Relaxed point defects in GaAgCdTe3 (Cc)

Each is one defect in a periodic cell, named by the atoms that it adds and removes. Nearby atoms may have rearranged, and its site needn't be the most stable one. Unless it was free, the lattice is the bulk crystal's, which may come from another functional.

Cd in place of one Te atom (Ag8Cd9Ga8Te23, charge -4), relaxed in r2SCAN+rVV10:
48
Lattice="-6.2825 -6.7896 7.1909 6.2825 -6.7896 -7.1909 9.0531 -6.7896 7.4187" pbc="T T T"
Ga 5.092 -7.921 -3.515
Te 3.86 -10.159 -2.865
Te 7.54 -7.906 -2.642
Te 3.836 -5.762 -2.621
Cd 2.904 -9.757 -0.13
Ga 0.034 -12.686 0.059
Cd 0.25 -3.576 0.09
Ag 7.493 -8.107 0.167
Ga 3.883 -5.833 0.209
Ga 7.613 -12.238 0.295
Te 2.472 -12.434 0.824
Te 2.934 -3.324 0.818
Te 5.992 -10.276 0.915
Te -0.349 -6.183 0.903
Te 6.407 -5.67 0.958
Te 10.114 -12.325 1.058
Cd 2.233 -7.453 1.183
Ag -1.092 -5.636 3.507
Ag 2.534 -12.422 3.598
Cd -1.174 -10.244 3.551
Ga 2.682 -7.831 3.638
Cd 2.532 -3.443 3.601
Ga 6.398 -14.588 3.704
Cd 6.241 -10.182 3.703
Ag 6.364 -5.688 3.714
Ag 10.303 -12.334 3.824
Te -2.579 -7.895 4.236
Te 5.249 -16.83 4.518
Te 8.887 -14.641 4.473
Te 1.419 -10.056 4.554
Te 5.099 -12.576 4.74
Te 8.965 -10.07 4.675
Te 5.082 -7.876 4.766
Te 1.365 -5.719 4.863
Ag 9.342 -15.458 7.049
Ag -2.465 -7.75 6.962
Cd 5.02 -16.769 7.331
Cd 1.275 -10.075 7.346
Ag 5.113 -7.893 7.548
Ga 5.829 -12.357 7.621
Te 3.908 -10.271 8.132
Te 7.71 -17.33 8.165
Te 0.039 -7.683 8.224
Te 3.824 -14.463 8.345
Te 7.794 -8.027 8.406
Cd 3.912 -10.215 10.881
Ga 3.965 -14.753 10.955
Te 2.701 -12.614 11.979

Cd in place of one Ga atom (Ag8Cd9Ga7Te24, charge -1), relaxed in r2SCAN+rVV10:
48
Lattice="-6.2825 -6.7896 7.1909 6.2825 -6.7896 -7.1909 9.0531 -6.7896 7.4187" pbc="T T T"
Ga 5.066 -7.931 -3.511
Te 3.813 -10.077 -2.701
Te 7.533 -7.888 -2.712
Te 3.74 -5.79 -2.586
Ag 7.61 -7.936 0.034
Cd 0.099 -12.504 0.067
Cd 3.821 -10.171 0.107
Ga 3.843 -5.711 0.09
Ga 7.743 -12.491 0.181
Te 2.607 -3.523 0.84
Te 6.523 -10.294 0.921
Te 6.294 -5.694 0.894
Te 2.684 -12.491 0.997
Te 10.19 -12.472 0.979
Te 2.516 -7.811 1.047
Cd -1.353 -10.18 3.592
Ag -1.287 -5.61 3.603
Ag 6.365 -5.62 3.64
Cd 2.537 -3.426 3.65
Ag 2.589 -12.391 3.723
Ag 10.218 -12.388 3.74
Cd 6.398 -10.229 3.728
Ga 2.648 -7.887 3.735
Ga 6.521 -14.681 3.803
Te 5.225 -16.849 4.516
Te 1.354 -10.049 4.467
Te -2.599 -7.859 4.477
Te 5.102 -7.89 4.538
Te 8.975 -14.686 4.599
Te 9.075 -10.034 4.597
Te 1.301 -5.783 4.681
Te 5.173 -12.583 4.759
Ag -2.457 -7.981 7.231
Cd 5.161 -16.908 7.335
Cd 1.315 -10.165 7.268
Ag 5.124 -7.976 7.296
Ag 8.998 -14.734 7.353
Ga 5.308 -12.503 7.438
Cd 8.959 -10.119 7.418
Te 3.995 -10.338 8.11
Te 7.77 -16.994 8.248
Te 3.896 -14.577 8.313
Te 7.745 -12.478 8.265
Te 0.124 -7.807 8.307
Te 7.641 -7.883 8.473
Cd 3.938 -10.249 10.917
Ga 4.028 -14.632 10.994
Te 2.661 -12.572 11.833

Ga in place of one Te atom (Ag8Cd8Ga9Te23, charge +3), loosely relaxed in r2SCAN+rVV10:
48
Lattice="-6.2825 -6.7896 7.1909 6.2825 -6.7896 -7.1909 9.0531 -6.7896 7.4187" pbc="T T T"
Ga 5.018 -7.829 -3.515
Te 3.843 -10.062 -2.789
Te 7.552 -7.915 -2.835
Te 3.731 -5.712 -2.585
Cd 4.16 -9.542 -0.099
Ag 7.618 -7.961 0.024
Ga 7.776 -12.529 0.111
Cd 11.422 -10.126 0.147
Ga 3.924 -5.628 0.087
Te 6.396 -5.657 0.831
Te 6.561 -10.34 0.909
Te 2.543 -3.532 0.919
Te 10.214 -12.499 0.957
Te 2.473 -7.671 1.038
Ga 2.103 -13.613 1.61
Ag -1.264 -5.612 3.581
Ag 6.448 -5.56 3.577
Ag 10.246 -12.393 3.689
Cd 6.409 -10.165 3.719
Cd -1.334 -10.128 3.651
Ga 2.749 -7.836 3.705
Cd 2.642 -3.547 3.735
Ga 6.518 -14.667 3.782
Ag 2.63 -12.377 3.971
Te 1.408 -10.009 4.331
Te 5.296 -16.847 4.535
Te -2.599 -7.789 4.549
Te 5.188 -7.815 4.497
Te 8.955 -14.617 4.592
Te 9.088 -10.074 4.558
Te 5.223 -12.54 4.73
Te 1.288 -5.826 4.656
Cd 1.342 -10.085 7.174
Ag 5.135 -7.972 7.226
Ga 8.719 -19.326 7.338
Ag 8.964 -14.739 7.315
Cd 8.957 -10.253 7.322
Ag -2.477 -8.067 7.261
Ga 5.251 -12.472 7.442
Te 4 -10.274 8.134
Te 7.873 -17.077 8.244
Te 7.691 -12.517 8.271
Te 0.064 -7.756 8.282
Te 3.904 -14.568 8.354
Te 7.701 -7.887 8.399
Cd 3.91 -10.141 10.938
Ga 4.039 -14.689 11.043
Te 2.719 -12.545 11.934

Ga in place of one Te atom (Ag8Cd8Ga9Te23, charge +2, atomic moments summing to 0.6 μB), relaxed in r2SCAN+rVV10:
48
Lattice="-6.2825 -6.7896 7.1909 6.2825 -6.7896 -7.1909 9.0531 -6.7896 7.4187" pbc="T T T"
Ga 4.988 -7.851 -3.581
Te 7.516 -7.9 -2.865
Te 3.817 -10.073 -2.801
Te 3.738 -5.72 -2.592
Cd 4.156 -9.565 -0.115
Ag 7.611 -7.957 -0.026
Ga 7.778 -12.529 0.102
Ga 3.899 -5.647 0.077
Ga 0.113 -12.499 0.159
Te 6.562 -10.342 0.918
Te 6.365 -5.681 0.863
Te 2.519 -3.542 0.868
Te 10.206 -12.49 0.961
Te 2.456 -7.701 1.023
Ga 2.249 -13.396 1.444
Cd -1.371 -10.098 3.619
Ag -1.269 -5.624 3.562
Ag 6.445 -5.562 3.62
Ag 10.236 -12.387 3.702
Cd 6.441 -10.173 3.742
Ga 2.721 -7.862 3.692
Cd 2.609 -3.502 3.674
Ga 6.531 -14.673 3.788
Ag 2.645 -12.409 3.902
Te 1.395 -10.048 4.31
Te 5.265 -16.836 4.521
Te 5.162 -7.833 4.487
Te 8.969 -14.64 4.596
Te 9.102 -10.061 4.604
Te -2.621 -7.771 4.577
Te 1.297 -5.815 4.638
Te 5.226 -12.546 4.732
Cd 1.349 -10.154 7.151
Ag 5.075 -7.992 7.214
Cd 5.164 -16.923 7.331
Ag 8.928 -14.772 7.329
Ag -2.413 -8.083 7.294
Cd 8.865 -10.137 7.399
Ga 5.242 -12.496 7.453
Te 7.845 -17.101 8.247
Te 7.693 -12.507 8.244
Te 3.984 -10.307 8.151
Te 0.133 -7.797 8.277
Te 3.89 -14.59 8.361
Te 7.629 -7.774 8.378
Cd 3.857 -10.227 10.965
Ga 4.002 -14.633 11.069
Te 2.682 -12.558 12.053

Ga in place of one Ag atom (Ag7Cd8Ga9Te24, charge +2), relaxed in r2SCAN+rVV10:
48
Lattice="-6.2825 -6.7896 7.1909 6.2825 -6.7896 -7.1909 9.0531 -6.7896 7.4187" pbc="T T T"
Ga 5.149 -7.854 -3.545
Te 3.903 -10.065 -2.866
Te 7.578 -7.884 -2.7
Te 3.761 -5.761 -2.638
Cd 3.791 -10.195 -0.073
Ga 0.128 -12.505 0.002
Ag 7.581 -7.969 0.048
Ga 3.847 -5.644 0.032
Ga 7.728 -12.483 0.224
Cd 11.38 -10.129 0.174
Te 2.538 -12.477 0.882
Te 6.431 -10.306 0.905
Te 6.27 -5.731 0.926
Te 2.624 -3.498 0.871
Te 10.186 -12.496 1.042
Te 2.442 -7.824 0.964
Ag 2.56 -12.411 3.631
Cd -1.272 -10.157 3.647
Ag -1.231 -5.659 3.571
Cd 6.349 -10.206 3.701
Ag 6.365 -5.629 3.675
Cd 2.548 -3.443 3.684
Ag 10.224 -12.388 3.791
Ga 2.58 -7.894 3.791
Ga 6.433 -14.678 3.87
Te 1.391 -10.092 4.511
Te -2.568 -7.86 4.481
Te 5.054 -7.882 4.5
Te 5.233 -16.881 4.571
Te 9.029 -10.052 4.579
Te 8.979 -14.694 4.694
Te 1.296 -5.777 4.716
Te 5.127 -12.557 4.75
Ag -2.436 -7.96 7.245
Ga 8.98 -14.723 7.334
Cd 1.325 -10.197 7.333
Ag 5.126 -7.959 7.255
Ga 5.227 -12.55 7.413
Cd 9.042 -10.066 7.37
Te 7.878 -17.014 8.185
Te 7.766 -12.535 8.215
Te 4.046 -10.323 8.168
Te 3.862 -14.592 8.381
Te 0.134 -7.816 8.379
Te 7.71 -7.735 8.379
Cd 3.989 -10.299 10.98
Ga 4.048 -14.679 11.062
Te 2.653 -12.584 11.96

Ga in place of one Cd atom (Ag8Cd7Ga9Te24, charge -1), loosely relaxed in r2SCAN+rVV10:
48
Lattice="-6.2825 -6.7896 7.1909 6.2825 -6.7896 -7.1909 9.0531 -6.7896 7.4187" pbc="T T T"
Ga 5.049 -7.886 -3.529
Te 7.549 -7.985 -2.811
Te 3.867 -10.119 -2.738
Te 3.775 -5.806 -2.476
Ag 7.731 -8.133 -0.07
Cd 3.698 -10.233 0.073
Ga -0.032 -12.451 0.157
Ga 7.658 -12.475 0.151
Cd 11.536 -10.226 0.192
Ga 4.085 -5.763 0.177
Ga -0.036 -2.75 0.256
Te 2.641 -3.699 0.747
Te 2.461 -12.603 0.891
Te 6.406 -10.318 0.946
Te 6.541 -5.839 0.935
Te 10.108 -12.505 0.992
Te 2.553 -7.812 1.03
Te 13.481 -14.094 1.388
Ag -1.273 -5.633 3.357
Cd 2.586 -3.525 3.532
Cd -1.337 -10.257 3.58
Ag 2.545 -12.437 3.655
Ga 2.633 -7.918 3.703
Ag 6.449 -5.609 3.685
Ga 6.497 -14.702 3.79
Ag 10.255 -12.337 3.769
Cd 6.505 -10.277 3.778
Te -2.517 -7.851 4.415
Te 5.229 -16.883 4.543
Te 1.372 -10.09 4.487
Te 5.113 -7.918 4.456
Te 8.967 -14.671 4.553
Te 1.272 -5.811 4.637
Te 5.138 -12.598 4.732
Te 9.12 -10.046 4.784
Ag 4.823 -8.087 7.133
Ag -2.522 -8.078 7.173
Ag 9.05 -14.476 7.308
Cd 1.304 -10.174 7.306
Ga 5.347 -12.52 7.424
Te 7.815 -12.156 8.07
Te 7.95 -16.901 8.186
Te 3.964 -10.413 8.223
Te 0.039 -7.819 8.29
Te 3.985 -14.634 8.354
Cd 3.94 -10.287 11.049
Ga 4.066 -14.719 11.056
Te 2.697 -12.626 12.051

Cd in place of one Ag atom (Ag15Cd17Ga16Te48, charge +1), relaxed in r2SCAN+rVV10:
96
Lattice="4.8972 0 -14.4957 -15.3356 0 -0.2277 -7.6678 13.5792 -0.1139" pbc="T T T"
Ga -10.344 1.046 -14.694
Ga -14.261 7.855 -14.74
Ga -6.534 7.912 -14.641
Ga -2.712 1.077 -14.549
Te -15.478 10.038 -13.987
Te -11.683 3.206 -13.911
Te -11.8 7.952 -13.877
Te -7.804 10.057 -13.871
Te -7.921 1.095 -13.84
Te -3.969 3.255 -13.816
Te -4.106 7.889 -13.782
Te -0.266 1.096 -13.717
Te -7.872 5.781 -13.655
Te -11.762 12.574 -13.714
Te -4.083 12.583 -13.607
Te -0.269 5.783 -13.537
Cd -15.557 10.14 -11.175
Ag -7.86 1.175 -11.094
Cd -11.718 3.362 -11.069
Ag -11.689 7.959 -11.112
Cd -7.885 10.152 -11.058
Ag -0.199 1.182 -10.97
Cd -4.053 3.341 -11.008
Ag -4.03 7.978 -11.035
Ga -11.597 12.492 -11.022
Ga -7.775 5.698 -10.934
Ga -3.923 12.497 -10.914
Ga -0.109 5.702 -10.845
Te -12.992 5.697 -10.265
Te -12.878 10.317 -10.311
Te -16.811 12.484 -10.333
Te -9.039 3.516 -10.247
Te -5.312 5.694 -10.176
Te -5.207 10.328 -10.198
Te -9.149 12.486 -10.213
Te -1.379 3.529 -10.131
Te -5.305 0.992 -9.979
Te -9.128 7.797 -10.035
Te 2.363 0.998 -9.87
Te -1.472 7.787 -9.919
Ag -16.763 12.396 -7.588
Ag -12.94 5.609 -7.513
Ga -16.662 7.875 -7.461
Cd -12.946 10.226 -7.502
Ag -9.098 12.399 -7.469
Ga -12.824 1.074 -7.408
Cd -9.111 3.437 -7.436
Ag -5.265 5.609 -7.42
Cd -5.276 10.228 -7.394
Ga -5.159 1.078 -7.295
Cd -1.447 3.434 -7.33
Ga -8.991 7.869 -7.343
Te -17.93 10.045 -6.751
Te -14.099 3.25 -6.691
Te -10.376 1.095 -6.602
Te -6.424 3.254 -6.58
Te -14.217 7.887 -6.643
Te -10.26 10.042 -6.642
Te -2.711 1.098 -6.487
Te -6.54 7.889 -6.543
Te -14.206 12.572 -6.482
Te -10.375 5.783 -6.425
Te -6.538 12.57 -6.369
Te -2.702 5.782 -6.305
Cd -18.007 10.149 -3.953
Ag -10.312 1.172 -3.858
Cd -14.14 3.302 -3.893
Ag -14.139 8.003 -3.9
Cd -6.521 3.351 -3.778
Ag -6.496 7.971 -3.8
Cd -10.336 10.156 -3.841
Ga -14.044 12.503 -3.802
Ag -2.653 1.18 -3.746
Ga -10.207 5.709 -3.746
Ga -6.372 12.485 -3.69
Ga -2.602 5.702 -3.628
Te -15.436 5.687 -3.095
Te -15.334 10.334 -3.066
Te -19.267 12.482 -3.087
Te -11.482 3.533 -3.018
Te -7.66 10.324 -2.953
Te -11.601 12.486 -2.975
Te -3.83 3.521 -2.891
Te -7.766 5.694 -2.914
Te -11.585 7.791 -2.816
Te -7.755 0.996 -2.739
Te -3.928 7.797 -2.692
Te -0.093 0.989 -2.64
Cd -15.424 5.625 -0.297
Cd -15.356 10.281 -0.277
Ag -19.21 12.389 -0.344
Cd -11.532 3.404 -0.226
Ag -7.724 5.614 -0.169
Cd -7.729 10.228 -0.151
Ag -11.536 12.414 -0.23
Cd -3.952 3.443 -0.099

Ga in place of one Cd atom (Ag16Cd15Ga17Te48, charge +1), relaxed in r2SCAN+rVV10:
96
Lattice="4.8972 0 -14.4957 -15.3356 0 -0.2277 -7.6678 13.5792 -0.1139" pbc="T T T"
Ga -10.383 1.086 -14.657
Ga -6.605 7.837 -14.655
Ga -14.234 7.933 -14.745
Ga -2.673 1.068 -14.589
Te -15.505 10.078 -13.983
Te -11.653 3.274 -13.921
Te -11.719 8.033 -13.949
Te -7.954 10.045 -13.919
Te -7.926 1.082 -13.833
Te -3.98 3.209 -13.823
Te -4.169 7.91 -13.797
Te -11.666 12.452 -13.781
Te -0.252 1.103 -13.723
Te -7.936 5.763 -13.664
Te -0.229 5.822 -13.553
Te -4.108 12.577 -13.603
Ag -11.668 7.998 -11.183
Cd -15.584 10.148 -11.171
Ag -7.869 1.17 -11.084
Cd -11.736 3.363 -11.11
Cd -7.919 10.149 -11.061
Ag -0.196 1.196 -10.977
Cd -4.051 3.337 -11.014
Ga -7.768 5.691 -10.971
Ag -4.046 7.962 -11.048
Ga -11.595 12.447 -11.018
Ga -0.107 5.729 -10.859
Ga -3.954 12.497 -10.914
Te -9.053 3.523 -10.253
Te -12.981 5.739 -10.305
Te -12.9 10.301 -10.296
Te -16.843 12.485 -10.32
Te -5.319 5.678 -10.174
Te -5.232 10.313 -10.207
Te -9.153 12.496 -10.214
Te -1.373 3.546 -10.14
Te -5.299 0.97 -10.001
Te -9.128 7.782 -10.04
Te 2.356 1.005 -9.859
Te -1.49 7.797 -9.911
Ag -16.778 12.395 -7.574
Ag -12.947 5.646 -7.549
Cd -12.949 10.216 -7.486
Ag -9.089 12.399 -7.462
Ga -12.838 1.091 -7.398
Cd -9.118 3.433 -7.45
Ag -5.267 5.602 -7.428
Ga -16.679 7.873 -7.449
Cd -5.282 10.231 -7.39
Ga -5.158 1.058 -7.29
Cd -1.448 3.442 -7.334
Ga -8.994 7.867 -7.345
Te -14.098 3.279 -6.696
Te -17.935 10.049 -6.705
Te -10.388 1.099 -6.594
Te -6.432 3.241 -6.594
Te -14.239 7.9 -6.607
Te -10.264 10.043 -6.639
Te -2.711 1.093 -6.479
Te -6.544 7.88 -6.543
Te -10.38 5.78 -6.432
Te -14.219 12.547 -6.446
Te -6.533 12.575 -6.351
Te -2.715 5.78 -6.298
Ag -10.33 1.184 -3.856
Cd -14.179 3.359 -3.891
Ag -14.194 7.981 -3.865
Cd -18.043 10.143 -3.902
Cd -6.505 3.378 -3.794
Ga -10.225 5.693 -3.754
Ag -6.504 7.963 -3.8
Cd -10.324 10.141 -3.841
Ga -14.025 12.519 -3.76
Ag -2.638 1.19 -3.736
Ga -6.392 12.494 -3.666
Ga -2.559 5.692 -3.617
Te -19.278 12.495 -3.071
Te -11.504 3.53 -3.005
Te -15.456 5.688 -3.011
Te -11.582 12.48 -2.963
Te -3.84 3.525 -2.886
Te -7.79 5.692 -2.901
Te -15.341 10.324 -2.92
Te -7.66 10.314 -2.942
Te -7.756 1.009 -2.759
Te -11.602 7.794 -2.829
Te -3.935 7.781 -2.686
Te -0.083 1.006 -2.619
Ag -15.398 5.646 -0.264
Ga -15.375 10.221 -0.274
Ag -19.161 12.405 -0.323
Cd -11.562 3.42 -0.208
Ag -11.575 12.385 -0.221
Cd -3.895 3.454 -0.087
Ag -7.727 5.618 -0.145
Cd -7.751 10.233 -0.145

Ag in place of one Cd atom (Ag17Cd15Ga16Te48, charge -1), relaxed in r2SCAN+rVV10:
96
Lattice="4.8972 0 -14.4957 -15.3356 0 -0.2277 -7.6678 13.5792 -0.1139" pbc="T T T"
Ga -14.16 7.859 -14.689
Ga -10.383 1.078 -14.65
Ga -6.549 7.923 -14.577
Ga -2.741 1.051 -14.528
Te -15.474 10.039 -14.004
Te -11.652 3.254 -13.944
Te -11.728 7.944 -13.93
Te -7.879 10.037 -13.911
Te -7.933 1.109 -13.849
Te -3.984 3.255 -13.825
Te -4.088 7.889 -13.785
Te -0.276 1.1 -13.733
Te -7.927 5.8 -13.675
Te -11.739 12.542 -13.735
Te -0.264 5.784 -13.554
Te -4.098 12.571 -13.612
Ag -11.718 7.951 -11.196
Cd -15.548 10.142 -11.199
Ag -7.871 1.189 -11.098
Cd -11.731 3.351 -11.137
Cd -7.889 10.142 -11.132
Ga -11.606 12.503 -11.086
Ag -0.213 1.176 -10.979
Cd -4.074 3.354 -11.022
Ga -7.783 5.719 -10.996
Ag -4.04 7.974 -11.036
Ga -0.103 5.697 -10.871
Ga -3.933 12.489 -10.926
Te -9.054 3.541 -10.251
Te -12.993 5.688 -10.268
Te -12.871 10.323 -10.318
Te -16.819 12.484 -10.333
Te -5.336 5.698 -10.161
Te -5.222 10.326 -10.19
Te -9.163 12.471 -10.219
Te -1.394 3.532 -10.134
Te -5.307 0.996 -9.983
Te -9.154 7.797 -10.048
Te 2.359 0.993 -9.871
Te -1.471 7.784 -9.931
Ag -16.768 12.403 -7.581
Ag -12.937 5.609 -7.519
Ga -16.661 7.87 -7.468
Cd -12.949 10.231 -7.522
Ag -9.104 12.397 -7.475
Ga -12.83 1.078 -7.407
Cd -9.118 3.444 -7.444
Ag -5.277 5.607 -7.408
Ga -8.996 7.872 -7.367
Cd -5.281 10.227 -7.389
Ga -5.168 1.076 -7.299
Cd -1.454 3.436 -7.327
Te -14.102 3.249 -6.679
Te -17.935 10.04 -6.743
Te -10.384 1.104 -6.582
Te -6.436 3.248 -6.56
Te -14.214 7.891 -6.649
Te -10.266 10.039 -6.625
Te -2.72 1.098 -6.473
Te -6.552 7.892 -6.529
Te -14.203 12.574 -6.474
Te -10.374 5.791 -6.41
Te -6.542 12.573 -6.354
Te -2.71 5.786 -6.298
Cd -14.181 3.36 -3.867
Ag -14.165 8.003 -3.898
Cd -17.944 10.147 -3.926
Ag -10.318 1.183 -3.828
Ag -6.473 7.97 -3.777
Cd -10.35 10.148 -3.814
Ga -14.081 12.444 -3.777
Ag -2.658 1.173 -3.72
Cd -6.521 3.341 -3.749
Ga -10.223 5.719 -3.716
Ga -6.376 12.49 -3.663
Ga -2.554 5.714 -3.602
Te -19.269 12.475 -3.078
Te -11.499 3.539 -2.998
Te -15.435 5.7 -3.027
Te -15.324 10.318 -2.984
Te -11.619 12.482 -2.966
Te -3.833 3.535 -2.887
Te -7.77 5.694 -2.911
Te -7.668 10.322 -2.943
Te -11.593 7.792 -2.783
Te -7.749 0.99 -2.731
Te -3.915 7.797 -2.67
Te -0.087 0.995 -2.617
Ag -15.42 5.634 -0.268
Ag -19.186 12.413 -0.321
Cd -11.569 3.46 -0.186
Ag -7.719 5.608 -0.162
Ag -15.418 10.273 -0.23
Ag -11.568 12.376 -0.205
Cd -3.909 3.433 -0.078
Cd -7.714 10.227 -0.132

One Ag vacancy (Ag15Cd16Ga16Te48, charge -1), relaxed in r2SCAN+rVV10:
95
Lattice="4.8972 0 -14.4957 -15.3356 0 -0.2277 -7.6678 13.5792 -0.1139" pbc="T T T"
Ga -14.147 7.857 -14.699
Cd -10.557 10.121 -14.697
Ga -10.418 1.149 -14.638
Ga -6.572 7.83 -14.577
Ga -2.709 1.084 -14.54
Cd 1.132 3.444 -14.544
Te -11.49 3.443 -14.041
Te -11.676 7.662 -14.049
Te -15.462 10.031 -13.995
Te -7.945 1.111 -13.864
Te -7.825 10.042 -13.893
Te -4.021 3.249 -13.835
Te -4.105 7.883 -13.795
Te -0.247 1.124 -13.74
Te -8.08 5.828 -13.711
Te -11.738 12.551 -13.722
Te -0.244 5.771 -13.565
Te -4.085 12.589 -13.613
Cd -11.723 3.367 -11.259
Ag -11.695 7.952 -11.327
Cd -15.549 10.145 -11.192
Ag -7.872 1.192 -11.114
Ga -7.764 5.706 -11.065
Cd -7.899 10.134 -11.091
Ag -0.196 1.18 -10.991
Cd -4.059 3.355 -11.031
Ag -4.03 7.969 -11.045
Ga -11.609 12.481 -11.035
Ga -0.094 5.704 -10.885
Ga -3.943 12.503 -10.928
Te -9.055 3.547 -10.273
Te -12.98 5.697 -10.3
Te -12.856 10.275 -10.33
Te -16.824 12.486 -10.339
Te -5.333 5.69 -10.176
Te -5.217 10.323 -10.198
Te -9.157 12.481 -10.222
Te -1.383 3.532 -10.139
Te -9.152 7.778 -10.075
Te -5.307 0.994 -9.987
Te 2.378 1.031 -9.888
Te -1.463 7.788 -9.926
Ag -12.93 5.623 -7.558
Ag -16.769 12.4 -7.586
Cd -9.114 3.44 -7.478
Ga -16.665 7.86 -7.462
Cd -12.955 10.192 -7.518
Ag -9.104 12.396 -7.47
Ga -12.836 1.104 -7.416
Ag -5.266 5.602 -7.421
Ga -8.994 7.862 -7.394
Cd -5.278 10.233 -7.391
Ga -5.162 1.068 -7.295
Cd -1.449 3.438 -7.335
Te -14.104 3.276 -6.674
Te -17.933 10.04 -6.735
Te -10.386 1.105 -6.596
Te -6.437 3.243 -6.574
Te -14.23 7.871 -6.604
Te -10.267 10.031 -6.636
Te -2.718 1.097 -6.469
Te -6.553 7.887 -6.547
Te -14.2 12.55 -6.475
Te -10.367 5.782 -6.424
Te -6.534 12.584 -6.363
Te -2.7 5.778 -6.291
Cd -14.23 3.473 -3.86
Cd -18 10.13 -3.915
Ag -10.325 1.192 -3.842
Cd -6.497 3.349 -3.759
Ag -14.228 7.831 -3.841
Ag -6.48 7.975 -3.792
Cd -10.349 10.128 -3.822
Ga -14.068 12.462 -3.774
Ag -2.647 1.191 -3.711
Ga -10.232 5.703 -3.728
Ga -6.395 12.519 -3.664
Ga -2.498 5.707 -3.596
Te -19.275 12.481 -3.086
Te -11.516 3.534 -2.999
Te -15.319 10.282 -3.036
Te -11.61 12.479 -2.977
Te -3.831 3.544 -2.875
Te -7.778 5.692 -2.921
Te -7.665 10.329 -2.949
Te -11.6 7.784 -2.789
Te -7.757 0.991 -2.736
Te -15.509 5.665 -2.748
Te -3.926 7.779 -2.677
Te -0.074 1.028 -2.621
Ag -19.216 12.411 -0.327
Cd -11.633 3.515 -0.177
Ag -7.709 5.597 -0.167
Ag -11.553 12.399 -0.221
Cd -7.716 10.231 -0.137
